Relaxed point defects in La4As8Au2Li (P1)

Each is one defect in a periodic cell, named by the atoms that it adds and removes. Nearby atoms may have rearranged, and its site needn't be the most stable one. Unless it was free, the lattice is the bulk crystal's, which may come from another functional.

One La vacancy (As32Au8La15Li4), relaxed in r2SCAN:
59
Lattice="-11.7356 0.0011 -0.0008 -5.6893 -0.0278 -10.3418 -5.8667 -11.692 0.0082" pbc="T T T"
As -15.8 -10.455 -10.26
As -19.199 -7.544 -10.254
As -15.813 -7.126 -10.257
As -15.752 -4.634 -10.296
As -13.318 -1.703 -10.257
As -7.438 -1.701 -10.253
As -15.77 -1.275 -10.333
As -9.896 -1.263 -10.338
As -19.197 -10.048 -10.235
As -13.376 -10.021 -10.188
As -13.38 -7.553 -10.191
As -19.143 -4.203 -10.248
As -13.289 -4.204 -10.247
La -11.71 -11.683 -7.855
La -11.674 -5.846 -7.88
La -17.573 -11.701 -7.818
La -8.747 -8.81 -7.696
La -17.54 -5.874 -7.715
La -8.744 -2.957 -7.702
La -14.61 -2.942 -7.7
La -14.652 -8.767 -7.57
As -11.678 -8.778 -6.77
As -11.689 -2.945 -6.755
As -5.83 -2.917 -6.754
As -17.587 -8.796 -6.691
As -8.789 -5.856 -6.739
As -14.652 -0.029 -6.713
As -8.757 -0.039 -6.718
As -14.598 -5.82 -6.618
Au -16.14 -10.285 -5.115
Au -10.275 -10.249 -5.116
Au -13.051 -7.288 -5.142
Li -10.263 -7.291 -5.119
Au -7.301 -7.311 -5.117
Au -10.256 -4.402 -5.101
Au -16.135 -4.339 -5.122
Au -13.116 -1.468 -5.124
Li -10.256 -1.492 -5.118
Au -7.261 -1.466 -5.1
Li -4.397 -1.442 -5.103
As -14.582 -8.78 -3.706
As -8.798 -8.765 -3.564
As -5.84 -5.826 -3.626
As -14.63 -2.902 -3.515
As -8.762 -2.931 -3.509
As -11.692 -0.023 -3.509
As -11.685 -11.695 -3.443
Li -17.469 -8.696 -3.354
As -11.681 -5.852 -3.444
La -14.684 -5.902 -2.642
La -14.646 -11.638 -2.539
La -8.682 -11.6 -2.499
La -8.702 -5.879 -2.501
La -11.717 -8.775 -2.387
La -11.712 -2.941 -2.394
La -5.842 -2.914 -2.4
As -4.221 -7.087 -0.074
As -15.961 -10.445 0.001
As -4.165 -4.602 -0.012
